Relaxed structures from a DFT study of these cases:
- N on O's site with added F near the interface of amorphous SiO2 on amorphous InGaZnO4 (model 2)
- N on O's site near the interface of amorphous SiO2 on amorphous InGaZnO4 (model 2)

They can include metastable forms and reference structures, such as a clean host or a free molecule. Learned potentials proposed many of the starting structures, and made any amorphous part.

A periodic cell (Ga20In20NO149Si35Zn20, charge +2, net moment 1 μB), relaxed in HSE06:
245
Lattice="11 0 0 0 11 0 0 0 26.7144" pbc="T T T"
In 8.338 5.666 0.048
In 0.044 8.958 0.041
O 6.931 1.39 0.119
O 3.521 9.027 0.105
Zn 8.957 1.141 0.197
Zn 10.653 3.475 0.609
O 7.195 3.88 0.557
O 6.733 6.854 0.747
Zn 5.852 0.068 0.875
O 6.764 9.393 0.912
O 9.694 10.519 1.019
Ga 2.56 10.498 1.054
Zn 2.699 7.539 1.207
O 9.801 7.762 1.264
Zn 2.282 2.624 1.638
O 3.974 6.218 1.718
O 9.464 2.335 1.752
O 1.459 9.171 1.788
O 4.233 10.986 1.786
O 0.901 4.09 2.021
O 1.645 0.865 2.08
O 9.023 5.294 2.066
In 8.472 9.051 2.192
Zn 10.743 6.43 2.27
Zn 10.64 0.765 2.354
In 7.89 3.4 2.596
In 5.742 6.602 2.583
O 1.499 6.826 2.92
O 3.375 3.34 2.997
In 2.853 5.288 3.239
O 9.19 10.627 3.333
O 6.505 2.091 3.426
O 7.452 7.62 3.462
Ga 4.577 10.248 3.462
Ga 1.631 8.573 3.608
O 6.763 5.059 3.675
O 3.537 8.755 3.715
Ga 8.505 5.941 3.813
O 6.396 10.249 3.791
In 0.111 3.611 3.868
Zn 4.697 2.462 3.994
Zn 1.93 0.755 4.113
O 0.211 1.623 4.21
O 9.153 3.995 4.366
O 4.454 6.266 4.43
O 10.087 6.662 4.375
O 3.846 0.622 4.473
Ga 7.049 0.796 4.603
O 0.941 9.995 4.6
Zn 10.119 0.105 5.075
O 1.562 4.641 5.117
Zn 6.87 8.684 5.1
Ga 5.741 5.154 5.352
O 8.586 1.251 5.513
Ga 3.71 7.725 5.452
O 1.778 7.771 5.533
O 4.544 3.681 5.633
O 5.01 9.032 5.963
In 0.217 6.343 6.106
O 8.295 9.524 6.119
Ga 2.764 3.631 6.191
O 6.666 6.696 6.17
O 6.098 0.945 6.277
O 2.484 1.795 6.423
In 9.026 3.198 6.362
O 7.046 4.184 6.416
Ga 1.063 9.442 6.448
In 4.17 0.119 6.521
O 10.979 10.955 6.872
O 9.563 5.266 7.031
O 3.987 6.675 7.027
O 10.934 2.98 7.178
Zn 7.879 0.273 7.269
Zn 6.125 2.678 7.267
Ga 7.786 5.73 7.322
O 2.643 9.854 7.297
Ga 0.898 1.435 7.375
Zn 5.581 7.761 7.46
O 10.831 8.314 7.46
Ga 9.004 8.742 7.594
O 8.029 2.15 8.037
O 2.658 4.153 7.979
O 1.114 6.19 8.115
Ga 3.005 6.04 8.4
O 8.214 7.281 8.399
Zn 0.532 4.326 8.477
O 4.359 0.586 8.594
O 8.306 9.989 8.804
Zn 3.257 2.484 8.915
O 5.325 3.052 8.97
O 1.508 1.563 9.115
O 7.331 5.047 9.116
O 5.409 8.674 9.07
Ga 0.644 7.761 9.247
In 3.555 9.646 9.165
O 2.589 7.692 9.615
Ga 8.487 2.49 9.757
Ga 5.704 4.62 9.838
O 4.248 5.756 9.816
Ga 8.785 6.076 9.839
O 0.487 9.489 10.098
Zn 9.761 10.367 10.05
O 9.773 1.272 10.181
O 9.468 4.126 10.166
O 10.341 6.978 10.291
In 5.218 1.259 10.406
N 10.947 3.948 10.37
In 6.973 8.805 10.375
Ga 0.388 2.063 10.476
O 3.648 2.566 10.881
O 3.492 10.578 11.019
O 7.231 2.091 11.063
O 7.874 6.935 11.222
Ga 3.719 7.086 11.184
O 6.06 10.558 11.307
O 8.638 9.599 11.572
In 1.569 10.241 11.714
O 5.7 4.562 11.784
Ga 3.799 3.984 11.937
O 5.368 7.832 11.871
O 0.915 1.254 12.02
Zn 10.931 4.804 12.109
O 3.102 5.688 12.29
In 9.634 7.897 12.298
O 2.793 8.34 12.327
In 7.54 0.307 12.485
Zn 7.03 3.314 12.676
In 4.431 9.671 12.733
In 6.683 6.351 12.848
O 10.888 6.426 12.975
Zn 1.491 7.319 13.325
O 0.37 9.151 13.303
O 6.125 1.852 13.468
O 2.986 3.439 13.498
O 8.14 4.681 13.476
O 10.51 3.546 13.662
O 2.408 10.708 13.733
O 8.932 0.732 13.807
In 1.189 2.158 13.811
O 8.175 7.509 13.874
O 5.631 10.508 14.164
In 3.372 5.206 14.447
O 5.28 6.259 14.456
Si 1.161 10.009 14.474
Si 9.261 4.109 14.573
Si 5.612 1.02 14.771
O 0.148 0.18 14.959
Si 9.516 0.019 15.105
O 2.144 6.669 15.166
O 9.019 9.498 15.236
O 4.169 1.523 15.3
O 8.396 3.018 15.395
Si 8.212 8.12 15.378
O 4.089 8.305 15.647
O 1.71 2.614 15.666
O 9.846 5.083 15.741
Si 5.342 7.284 15.755
O 6.652 8.182 15.825
O 1.553 9.115 15.75
O 6.62 1.214 16.027
Si 2.575 7.933 16.122
Si 3.206 2.47 16.164
O 3.925 4.032 16.213
O 9.161 0.76 16.481
Si 8.017 1.889 16.486
O 8.926 7.3 16.546
O 5.111 6.273 16.993
Si 9.43 5.877 17.099
Si 4.686 4.796 17.488
O 3.134 1.989 17.68
O 2.582 7.654 17.681
O 5.95 3.938 17.895
O 8.26 5.111 17.906
O 8.012 2.476 17.981
O 10.598 6.178 18.171
O 0.747 0.823 18.425
Si 7.439 3.874 18.531
O 3.646 4.887 18.683
Si 2.008 1.811 18.815
O 1.394 3.226 19.284
Si 2.595 7.975 19.271
O 9.89 9.797 19.25
O 3.012 9.501 19.543
Si 10.854 0.085 19.574
Si 10.872 6.573 19.73
O 1.142 7.559 19.803
O 2.894 1.131 19.987
O 7.401 3.901 20.136
O 3.657 7.075 20.064
Si 3.799 5.483 20.192
O 9.897 1.155 20.344
O 9.693 7.45 20.422
O 0.132 5.183 20.533
Si 9.293 9.01 20.582
Si 2.555 10.669 20.572
Si 1.258 4.024 20.684
O 5.262 5.243 20.746
O 0.958 10.571 20.655
O 7.7 9.059 20.93
O 2.655 4.763 21.061
Si 6.511 4.465 21.37
Si 9.37 0.602 21.781
O 0.973 2.9 21.809
O 9.807 9.995 21.823
O 7.753 0.539 21.89
O 3.18 10.566 22.027
O 5.908 3.253 22.249
O 7.346 5.509 22.241
Si 7.235 10.007 22.19
O 5.643 9.872 22.272
O 10.012 1.527 22.933
Si 4.43 10.62 23.014
Si 0.433 2.264 23.177
O 4.944 1.092 23.411
O 9.587 4.959 23.419
O 8.861 7.394 23.398
Si 8.255 5.888 23.512
Si 5.335 2.632 23.6
O 7.82 9.706 23.685
O 1.347 1.204 24.017
O 3.959 3.34 24.154
O 0.434 3.449 24.264
O 0.907 5.98 24.286
Si 8.855 8.673 24.385
O 3.944 9.903 24.369
Si 10.747 4.87 24.506
O 6.463 2.843 24.758
O 3.183 7.344 24.752
O 7.514 5.649 24.9
O 10.265 9.228 24.887
Si 3.996 8.626 25.331
Si 2.054 6.351 25.357
O 5.558 8.226 25.45
Si 1.177 1.248 25.634
Si 3.45 3.502 25.67
O 8.145 8.184 25.789
O 2.771 4.95 25.878
O 10.198 4.887 26.055
O 10.759 1.774 26.219
O 2.34 2.369 26.225
O 1.525 10.791 26.242
Si 6.326 2.862 26.367
Si 6.722 8.179 26.525
O 1.327 7.119 26.583
O 4.721 3.13 26.653

A periodic cell (FGa20In20NO149Si35Zn20, charge -2), relaxed in r2SCAN:
246
Lattice="11 0 0 0 11 0 0 0 26.7144" pbc="T T T"
In 0.019 9.064 0.038
O 3.455 9.118 0.043
In 8.409 5.906 0.114
Zn 9.029 1.166 0.229
O 7.023 1.52 0.188
Zn 10.699 3.548 0.608
O 7.215 4.049 0.554
O 6.689 7.054 0.719
O 6.847 9.636 0.927
O 9.776 10.559 0.995
Ga 2.572 10.558 1.09
Zn 2.682 7.613 1.217
O 9.72 7.795 1.215
Zn 6.088 0.399 1.432
Zn 2.331 2.57 1.73
O 3.967 6.283 1.656
O 4.257 0.025 1.805
O 9.533 2.419 1.773
O 1.454 9.202 1.792
O 1 4.085 1.998
O 1.636 0.864 2.145
O 9.083 5.347 2.073
Zn 10.716 6.562 2.31
In 8.515 9.236 2.263
Zn 10.575 0.739 2.45
In 7.888 3.445 2.561
In 5.725 6.686 2.572
O 3.61 3.372 2.83
O 1.494 6.851 2.884
O 6.59 1.883 3.185
In 2.857 5.263 3.164
O 7.482 7.649 3.442
Ga 4.535 10.242 3.484
O 6.75 5.065 3.605
Ga 1.62 8.6 3.63
O 8.944 10.814 3.56
O 3.528 8.733 3.667
O 6.358 10.209 3.704
In 0.055 3.645 3.801
Ga 8.489 5.978 3.827
Zn 4.81 2.377 3.936
O 0.164 1.665 4.206
Zn 1.911 0.843 4.293
O 10.077 6.753 4.345
O 9.118 4.076 4.376
O 4.455 6.276 4.394
O 3.855 0.637 4.476
Ga 7.344 0.664 4.468
O 0.91 10.046 4.6
O 1.596 4.624 4.979
Zn 6.873 8.691 5.098
Zn 10.108 0.177 5.171
Ga 5.733 5.144 5.308
Ga 3.708 7.733 5.449
O 4.583 3.629 5.463
O 1.786 7.807 5.476
O 8.63 1.392 5.635
O 5.03 9.043 5.913
Ga 2.803 3.598 6.065
In 0.208 6.396 6.063
O 6.679 6.737 6.09
O 8.23 9.622 6.125
O 6.171 1.013 6.154
O 2.386 1.788 6.274
In 9.038 3.279 6.442
O 7.004 4.234 6.415
In 4.277 0.13 6.526
Ga 1.078 9.529 6.461
O 0.038 0.057 6.932
O 9.517 5.334 7.027
O 3.97 6.739 7.019
O 2.697 9.866 7.249
Zn 7.841 0.421 7.319
Zn 6.127 2.701 7.29
O 10.959 3.093 7.323
Ga 7.731 5.805 7.342
O 10.805 8.358 7.317
Zn 5.595 7.745 7.442
Ga 0.948 1.549 7.499
Ga 9.011 8.855 7.578
O 2.952 4.224 7.738
O 1.048 6.182 7.977
O 8.019 2.298 8.133
Ga 2.951 6 8.375
O 8.218 7.392 8.382
O 4.682 0.319 8.559
Zn 0.125 4.516 8.662
O 8.394 10.14 8.801
O 5.329 3.045 9.009
O 7.269 5.175 9.086
Ga 0.648 7.765 9.124
O 5.481 8.546 9.096
In 3.622 9.545 9.134
O 1.755 1.635 9.161
Zn 3.147 3.055 9.236
O 2.562 7.642 9.506
Ga 8.653 2.697 9.823
O 4.253 5.742 9.771
O 10.038 1.502 9.933
F 1.682 4.625 9.912
Ga 5.705 4.617 9.942
Ga 8.78 6.117 9.856
O 0.545 9.512 9.85
O 9.615 4.351 10.136
Zn 9.903 10.564 10.08
O 10.36 7.063 10.223
In 5.23 1.262 10.333
In 7.107 8.931 10.265
Ga 0.71 1.806 10.68
O 3.834 2.639 11.032
O 3.456 10.45 11.008
O 7.411 2.149 11.125
Ga 3.697 6.854 11.185
O 7.931 7.089 11.215
O 6.112 10.587 11.283
O 8.76 9.703 11.528
In 1.562 9.791 11.665
O 5.977 4.77 11.756
O 5.265 7.756 11.899
O 0.423 0.465 11.972
N 1.025 3.103 11.987
Zn 10.713 4.51 12.029
Ga 2.807 3.553 12.218
O 2.661 8.041 12.234
In 9.673 7.9 12.297
In 7.653 0.378 12.437
O 3.009 5.473 12.382
Zn 6.779 3.348 12.731
In 4.41 9.562 12.695
In 6.739 6.448 12.826
O 10.713 6.194 12.871
Zn 1.43 6.872 13.239
O 0.334 8.855 13.415
O 6.314 1.712 13.572
In 0.378 1.871 13.634
O 9.831 3.316 13.65
O 2.49 10.302 13.72
O 7.737 4.785 13.829
O 9.038 0.56 13.901
O 3.603 3.325 13.905
O 8.181 7.675 13.93
O 5.645 10.34 14.137
In 3.783 5.309 14.338
O 5.429 6.54 14.519
Si 1.191 9.769 14.487
Si 8.887 4.05 14.72
Si 5.646 0.829 14.785
O 0.218 10.991 15.006
O 1.587 2.499 15.125
O 2.296 6.584 15.114
Si 9.587 10.912 15.246
O 4.219 1.352 15.293
Si 3.144 2.573 15.534
Si 8.213 8.111 15.488
O 9.126 9.424 15.595
O 8.029 3.029 15.653
O 9.784 4.89 15.819
Si 5.404 7.405 15.906
O 4.093 8.349 15.879
O 1.496 8.958 15.853
O 6.694 8.331 16.029
O 6.648 0.863 16.093
O 3.981 4.115 16.133
Si 2.578 7.812 16.148
O 9.257 0.839 16.521
Si 7.911 1.735 16.594
O 8.793 7.091 16.584
O 5.227 6.266 17.057
O 2.85 2.224 17.183
Si 9.405 5.725 17.152
Si 4.703 4.766 17.438
O 2.524 7.457 17.713
O 5.94 3.896 17.945
O 7.853 2.24 18.136
O 8.353 4.9 18.063
O 0.67 0.869 18.236
O 10.598 6.155 18.172
Si 1.98 1.881 18.442
Si 7.402 3.716 18.603
O 3.667 4.87 18.657
O 1.373 3.204 19.192
O 9.943 9.818 19.209
Si 2.59 7.915 19.259
Si 10.882 0.154 19.458
O 2.989 1.114 19.489
O 3.032 9.449 19.467
Si 10.879 6.549 19.726
O 1.138 7.553 19.852
O 3.655 7.044 20.093
O 7.372 3.783 20.218
Si 3.819 5.445 20.159
O 9.925 1.198 20.274
Si 2.646 10.779 20.321
O 9.7 7.458 20.406
O 0.148 5.149 20.523
Si 9.349 9.039 20.547
O 1.049 10.718 20.514
Si 1.278 3.969 20.604
O 5.274 5.224 20.759
O 7.752 9.109 20.905
O 2.672 4.702 21.013
Si 6.488 4.413 21.415
Si 9.425 0.64 21.718
O 1.028 2.84 21.742
O 7.802 0.589 21.815
O 9.891 10.038 21.766
O 3.329 10.863 21.769
O 5.675 9.927 22.235
Si 7.269 10.07 22.152
O 5.843 3.212 22.28
O 7.322 5.447 22.307
O 10.05 1.555 22.887
Si 4.42 10.672 22.928
Si 0.479 2.286 23.146
O 8.766 7.456 23.349
O 9.63 5.059 23.403
O 4.968 1.068 23.531
Si 8.255 5.92 23.538
O 7.881 9.812 23.638
Si 5.332 2.628 23.673
O 1.378 1.24 24.017
O 3.769 9.824 24.133
O 3.957 3.35 24.201
O 0.469 3.514 24.18
O 0.975 6.024 24.273
Si 8.861 8.728 24.355
Si 10.791 4.931 24.494
O 6.495 2.898 24.779
O 3.287 7.32 24.808
O 10.32 9.183 24.806
O 7.575 5.705 24.957
Si 3.982 8.717 25.294
Si 2.09 6.387 25.391
O 5.586 8.532 25.438
Si 1.191 1.3 25.645
Si 3.469 3.527 25.733
O 8.131 8.316 25.765
O 2.762 4.965 25.922
O 10.238 4.948 26.037
O 10.768 1.872 26.164
O 2.37 2.38 26.244
O 1.512 10.846 26.259
Si 6.389 2.962 26.403
O 1.325 7.181 26.57
Si 6.727 8.429 26.556
O 4.77 3.188 26.675

A periodic cell (FGa20In20NO149Si35Zn20, charge -2), relaxed in r2SCAN:
246
Lattice="11 0 0 0 11 0 0 0 26.7144" pbc="T T T"
In 0.041 9.037 0.069
O 3.515 9.058 0.147
O 7.04 1.491 0.187
In 8.43 5.898 0.162
Zn 9.048 1.176 0.261
O 7.28 4.009 0.499
Zn 10.711 3.567 0.646
O 6.663 7.01 0.681
O 6.833 9.621 0.91
O 9.8 10.554 0.985
Ga 2.588 10.53 1.129
O 9.744 7.784 1.238
Zn 2.64 7.568 1.258
Zn 6.109 0.394 1.461
O 3.917 6.239 1.68
O 4.264 0.044 1.824
O 9.549 2.431 1.813
Zn 2.324 2.543 1.772
O 1.478 9.176 1.833
O 1.004 4.055 2.06
O 1.635 0.834 2.181
O 9.04 5.357 2.151
In 8.519 9.241 2.223
Zn 10.578 0.735 2.475
In 5.708 6.645 2.528
Zn 10.605 6.579 2.485
In 7.893 3.481 2.567
O 3.598 3.358 2.864
O 1.448 6.829 2.947
O 6.585 1.896 3.203
In 2.809 5.235 3.198
O 7.452 7.685 3.301
O 6.649 4.967 3.493
Ga 4.545 10.238 3.482
O 8.932 10.85 3.505
Ga 1.654 8.552 3.68
O 3.559 8.721 3.729
O 6.36 10.235 3.713
In 10.995 3.618 3.834
Zn 4.797 2.366 3.955
Ga 8.343 6.037 4.059
Zn 1.897 0.804 4.319
O 0.154 1.633 4.258
O 4.446 6.232 4.396
O 10.027 6.767 4.448
O 3.853 0.615 4.5
Ga 7.37 0.684 4.459
O 9.084 4.098 4.459
O 0.907 9.973 4.625
O 1.542 4.62 5.05
Zn 6.963 8.67 5.028
Zn 10.039 0.067 5.172
Ga 5.733 5.06 5.224
O 4.522 3.601 5.521
Ga 3.807 7.689 5.472
O 8.646 1.433 5.64
O 7.079 6.558 5.554
O 1.878 7.738 5.584
O 5.14 8.989 5.94
O 8.351 9.677 5.99
Ga 2.746 3.602 6.117
O 6.203 0.969 6.208
In 0.177 6.379 6.178
O 2.358 1.791 6.278
O 6.955 4.214 6.425
In 4.332 0.087 6.512
In 9.076 3.318 6.517
Ga 1.069 9.45 6.476
O 10.979 10.968 6.93
O 4.303 6.646 7.016
O 9.483 5.375 7.127
Ga 7.689 5.854 7.213
O 2.703 9.914 7.19
Zn 7.923 0.426 7.291
Zn 6.172 2.666 7.298
O 10.774 8.29 7.315
Ga 0.891 1.466 7.422
O 10.989 3.076 7.424
Ga 8.972 8.819 7.498
Zn 5.718 7.949 7.565
O 2.795 4.157 7.888
O 7.659 7.605 7.973
O 1.178 6.16 8.107
O 8.07 2.287 8.158
Ga 3.103 6.116 8.304
O 4.405 0.694 8.566
O 8.38 10.107 8.739
Zn 0.797 4.3 8.779
Zn 3.343 2.508 8.894
O 5.421 3.063 9.005
O 7.134 5.324 8.973
O 1.679 1.351 9.091
O 5.368 8.976 9.085
In 3.448 9.837 9.166
Ga 0.671 7.634 9.351
O 2.736 7.845 9.372
O 4.163 5.753 9.804
Ga 8.594 2.614 9.884
Ga 5.645 4.647 9.899
Ga 8.607 5.95 9.923
O 9.911 7.238 9.859
O 0.509 9.439 10.046
Zn 9.851 10.463 9.971
O 9.949 1.395 10.115
In 6.988 8.928 10.305
In 5.242 1.324 10.475
Ga 0.657 1.965 10.521
O 9.122 4.278 10.547
N 0.976 3.805 10.692
F 1.24 6.554 10.806
O 3.729 2.689 10.859
O 7.311 2.026 11.12
Ga 3.629 7.097 11.08
O 3.439 10.662 11.083
O 7.776 7.081 11.175
O 6.036 10.585 11.38
O 8.689 9.711 11.501
Ga 2.636 3.942 11.592
O 5.969 4.705 11.71
In 1.528 10.085 11.751
Zn 10.618 4.613 11.877
O 5.258 7.851 11.856
O 0.813 1.033 12.11
In 9.568 7.909 12.193
O 3.103 5.661 12.276
O 2.689 8.278 12.266
In 7.602 0.339 12.471
Zn 6.982 3.362 12.633
In 4.379 9.64 12.731
In 6.611 6.389 12.78
O 10.619 6.27 12.853
Zn 1.396 6.945 12.955
O 0.236 9.042 13.277
O 2.523 3.402 13.389
O 6.201 1.842 13.525
O 10.297 3.415 13.656
O 8.003 4.708 13.65
O 8.077 7.599 13.828
O 2.389 10.46 13.826
O 8.909 0.661 13.928
In 0.93 2.079 13.869
In 3.434 5.039 14.243
O 5.566 10.466 14.21
O 5.26 6.185 14.449
Si 1.076 9.803 14.472
Si 9.151 4.066 14.617
Si 5.608 0.983 14.766
O 0.125 0.017 15.038
O 2.119 6.432 15.065
O 4.149 1.536 15.232
Si 9.493 10.928 15.205
Si 8.101 8.077 15.366
O 8.951 9.434 15.418
O 8.32 3 15.532
O 3.963 8.198 15.614
O 1.625 2.446 15.731
Si 5.252 7.224 15.718
O 1.362 8.847 15.742
O 9.867 4.987 15.783
O 6.538 8.16 15.826
Si 2.453 7.7 16.012
O 6.57 1.123 16.087
Si 3.15 2.406 16.126
O 3.866 3.977 16.166
Si 7.963 1.812 16.546
O 8.751 7.156 16.512
O 9.155 0.725 16.567
O 5.067 6.226 16.991
Si 9.383 5.804 17.089
Si 4.648 4.734 17.428
O 2.491 7.466 17.61
O 3.169 1.957 17.67
O 5.929 3.894 17.855
O 8.285 5 17.968
O 7.925 2.358 18.074
O 10.539 6.211 18.156
O 0.748 0.791 18.399
Si 7.392 3.797 18.549
O 3.655 4.793 18.68
Si 2.019 1.779 18.777
Si 2.557 7.905 19.158
O 1.397 3.188 19.271
O 9.858 9.788 19.258
O 2.979 9.447 19.404
Si 10.858 0.058 19.553
Si 10.844 6.561 19.712
O 1.123 7.538 19.792
O 2.891 1.078 19.955
O 3.642 7.045 19.977
O 7.334 3.872 20.159
Si 3.799 5.458 20.156
O 9.949 1.155 20.349
O 9.683 7.442 20.449
O 0.114 5.153 20.494
Si 2.567 10.591 20.489
Si 9.29 9.007 20.612
O 0.969 10.496 20.607
Si 1.254 4.002 20.665
O 5.249 5.279 20.779
O 2.643 4.761 21.038
O 7.7 9.076 20.98
Si 6.484 4.466 21.407
Si 9.403 0.616 21.788
O 0.987 2.884 21.802
O 9.835 10.006 21.828
O 7.778 0.573 21.861
O 3.228 10.46 21.925
Si 7.256 10.052 22.236
O 5.851 3.255 22.264
O 7.348 5.471 22.298
O 5.67 9.888 22.357
O 10.04 1.538 22.944
Si 4.391 10.615 23.018
Si 0.461 2.289 23.205
O 4.853 1.116 23.373
O 9.655 5.079 23.411
O 8.77 7.472 23.361
Si 5.308 2.635 23.636
Si 8.272 5.93 23.552
O 7.899 9.825 23.711
O 1.383 1.245 24.049
O 3.964 3.379 24.206
O 0.449 3.509 24.24
O 0.998 6.014 24.274
O 3.811 9.927 24.343
Si 8.887 8.723 24.395
Si 10.799 4.944 24.523
O 6.482 2.81 24.749
O 3.288 7.351 24.812
O 10.351 9.167 24.829
O 7.607 5.696 24.969
Si 2.107 6.395 25.395
O 5.61 8.484 25.424
Si 4.009 8.705 25.379
Si 1.227 1.295 25.686
Si 3.495 3.54 25.75
O 8.162 8.293 25.798
O 2.785 4.978 25.93
O 10.256 4.965 26.065
O 10.809 1.868 26.219
O 2.405 2.385 26.265
O 1.563 10.836 26.283
Si 6.419 2.931 26.379
O 1.331 7.186 26.564
Si 6.736 8.4 26.557
O 4.808 3.2 26.671

A periodic cell (FGa20In20NO149Si35Zn20, charge -1, net moment 1 μB), relaxed in r2SCAN:
246
Lattice="11 0 0 0 11 0 0 0 26.7144" pbc="T T T"
In 8.399 5.798 0.107
In 10.987 9.044 0.078
Zn 9.019 1.171 0.248
O 6.981 1.454 0.158
O 3.514 9.06 0.151
O 7.246 3.958 0.531
Zn 10.717 3.528 0.639
O 6.693 6.918 0.724
O 6.801 9.502 0.897
Zn 5.907 0.194 1.035
O 9.739 10.557 0.998
Ga 2.536 10.526 1.116
Zn 2.647 7.573 1.251
O 9.714 7.818 1.286
O 3.945 6.245 1.663
O 4.218 0.064 1.794
O 9.521 2.415 1.787
Zn 2.342 2.551 1.758
O 1.427 9.185 1.815
O 1.008 4.068 2.035
O 9.066 5.338 2.098
O 1.61 0.852 2.16
In 8.482 9.254 2.276
Zn 10.678 6.59 2.388
Zn 10.55 0.747 2.47
In 7.889 3.454 2.603
In 5.705 6.665 2.575
O 3.568 3.359 2.915
O 1.479 6.849 2.928
In 2.826 5.255 3.183
O 6.594 2.016 3.366
O 7.457 7.663 3.421
Ga 4.559 10.28 3.469
O 8.933 10.85 3.549
O 6.735 5.079 3.627
Ga 1.627 8.594 3.655
O 3.533 8.77 3.671
O 6.368 10.232 3.726
In 0.053 3.64 3.836
Ga 8.465 6 3.857
Zn 4.809 2.428 4.018
Zn 1.904 0.821 4.275
O 0.165 1.658 4.258
O 9.128 4.088 4.41
O 4.423 6.276 4.375
O 10.055 6.761 4.4
O 3.85 0.657 4.476
Ga 7.353 0.705 4.468
O 0.902 10.02 4.62
O 1.546 4.661 5.061
Zn 6.888 8.711 5.079
Zn 10.066 0.112 5.168
Ga 5.698 5.17 5.328
Ga 3.737 7.732 5.435
O 1.825 7.785 5.54
O 4.524 3.679 5.58
O 8.642 1.406 5.667
O 5.023 9.053 5.918
O 6.675 6.755 6.015
Ga 2.74 3.644 6.129
O 8.275 9.617 6.089
O 6.184 0.986 6.231
In 0.173 6.419 6.173
O 2.379 1.823 6.297
O 6.998 4.236 6.398
In 4.296 0.119 6.497
In 9.063 3.314 6.468
Ga 1.062 9.479 6.478
O 10.964 10.99 6.936
O 4.113 6.642 6.97
O 9.491 5.374 7.055
O 2.67 9.963 7.22
Zn 7.9 0.41 7.304
Zn 6.181 2.695 7.297
Ga 7.698 5.824 7.28
O 10.8 8.311 7.322
Ga 0.888 1.483 7.401
O 10.961 3.077 7.397
Zn 5.657 7.825 7.449
Ga 9.013 8.813 7.556
O 2.733 4.165 7.912
O 8.064 2.308 8.146
O 1.137 6.19 8.147
Ga 3.052 6.095 8.33
O 8.019 7.445 8.307
O 4.395 0.695 8.572
Zn 0.728 4.319 8.714
O 8.402 10.126 8.768
Zn 3.334 2.515 8.861
O 5.383 3.065 9.009
O 7.181 5.206 9.025
O 5.467 8.898 8.955
O 1.632 1.439 9.098
In 3.552 9.797 9.137
Ga 0.758 7.669 9.429
O 2.764 7.864 9.392
O 4.163 5.751 9.802
Ga 8.646 6.133 9.812
Ga 8.58 2.696 9.852
Ga 5.644 4.642 9.923
O 0.581 9.512 10.031
Zn 9.881 10.467 9.99
O 10.084 7.264 10.102
O 9.883 1.422 10.177
In 7.039 8.932 10.26
O 9.303 4.369 10.403
In 5.207 1.339 10.481
Ga 0.593 1.954 10.531
N 1.002 3.812 10.642
O 3.65 2.73 10.838
F 1.401 6.485 10.827
O 7.301 2.123 11.101
Ga 3.64 7.093 11.09
O 3.507 10.67 11.056
O 7.805 7.097 11.177
O 6.09 10.607 11.316
O 8.73 9.72 11.507
Ga 2.656 4.01 11.643
O 5.943 4.711 11.736
In 1.589 10.117 11.746
O 5.285 7.866 11.806
Zn 10.486 4.641 11.936
O 0.84 1.058 12.103
In 9.61 7.909 12.222
O 3.182 5.677 12.328
O 2.73 8.301 12.273
In 7.667 0.391 12.383
Zn 6.939 3.371 12.68
In 4.435 9.639 12.706
In 6.622 6.409 12.761
O 10.701 6.255 12.89
Zn 1.451 6.984 13.021
O 0.284 9.026 13.275
O 2.494 3.443 13.407
O 6.178 1.808 13.48
O 10.318 3.409 13.627
O 8.059 4.707 13.592
O 8.112 7.572 13.826
O 2.393 10.509 13.803
O 8.911 0.684 13.9
In 0.955 2.058 13.891
O 5.561 10.443 14.214
In 3.456 5.047 14.298
O 5.292 6.199 14.449
Si 1.101 9.823 14.464
Si 9.168 4.057 14.603
Si 5.608 0.964 14.747
O 0.13 0.035 15.001
O 2.144 6.474 15.069
O 4.155 1.537 15.22
Si 9.495 10.938 15.17
Si 8.139 8.071 15.36
O 8.977 9.437 15.374
O 8.307 2.994 15.485
O 4.006 8.212 15.632
O 1.64 2.442 15.745
Si 5.288 7.228 15.728
O 1.413 8.894 15.744
O 9.878 4.962 15.777
O 6.584 8.15 15.836
Si 2.491 7.737 16.03
O 6.576 1.122 16.058
Si 3.165 2.39 16.141
O 3.878 3.966 16.174
O 9.162 0.731 16.534
Si 7.966 1.812 16.519
O 8.819 7.163 16.496
O 5.085 6.216 16.987
Si 9.4 5.791 17.083
Si 4.653 4.732 17.439
O 2.51 7.489 17.622
O 3.183 1.929 17.68
O 5.922 3.88 17.871
O 8.268 5.008 17.938
O 7.94 2.365 18.04
O 10.552 6.172 18.161
O 0.752 0.774 18.408
Si 7.398 3.794 18.536
O 3.636 4.803 18.667
Si 2.025 1.76 18.787
Si 2.561 7.903 19.18
O 1.404 3.175 19.262
O 9.864 9.767 19.26
O 2.981 9.442 19.442
Si 10.856 0.043 19.56
Si 10.848 6.54 19.717
O 1.121 7.525 19.792
O 2.89 1.068 19.975
O 3.639 7.034 19.996
O 7.353 3.848 20.147
Si 3.794 5.445 20.153
O 9.931 1.132 20.35
O 9.68 7.419 20.444
O 0.12 5.136 20.503
Si 2.557 10.587 20.52
Si 9.287 8.985 20.609
O 0.959 10.494 20.627
Si 1.258 3.983 20.66
O 5.254 5.248 20.742
O 2.649 4.737 21.039
O 7.696 9.052 20.971
Si 6.485 4.443 21.382
Si 9.396 0.592 21.793
O 0.987 2.856 21.787
O 9.822 9.979 21.837
O 7.773 0.545 21.886
O 3.198 10.459 21.968
Si 7.243 10.021 22.227
O 5.85 3.246 22.256
O 7.343 5.463 22.261
O 5.653 9.883 22.327
O 10.037 1.52 22.943
Si 4.393 10.609 23.023
Si 0.461 2.267 23.19
O 4.856 1.109 23.383
O 9.626 5.003 23.404
O 8.8 7.415 23.361
Si 8.26 5.885 23.526
Si 5.294 2.635 23.626
O 7.852 9.75 23.712
O 1.379 1.22 24.037
O 3.943 3.374 24.192
O 0.473 3.491 24.226
O 0.942 6.016 24.284
Si 8.871 8.673 24.386
O 3.87 9.918 24.372
Si 10.779 4.905 24.508
O 6.455 2.821 24.753
O 3.22 7.355 24.81
O 10.312 9.167 24.84
O 7.562 5.64 24.93
Si 2.054 6.388 25.403
O 5.58 8.351 25.446
Si 3.994 8.67 25.383
Si 1.203 1.278 25.669
Si 3.458 3.533 25.729
O 8.154 8.193 25.785
O 2.747 4.969 25.92
O 10.232 4.916 26.053
O 10.783 1.849 26.198
O 2.379 2.371 26.255
O 1.53 10.818 26.268
Si 6.371 2.916 26.379
Si 6.733 8.271 26.547
O 1.295 7.167 26.594
O 4.764 3.191 26.668
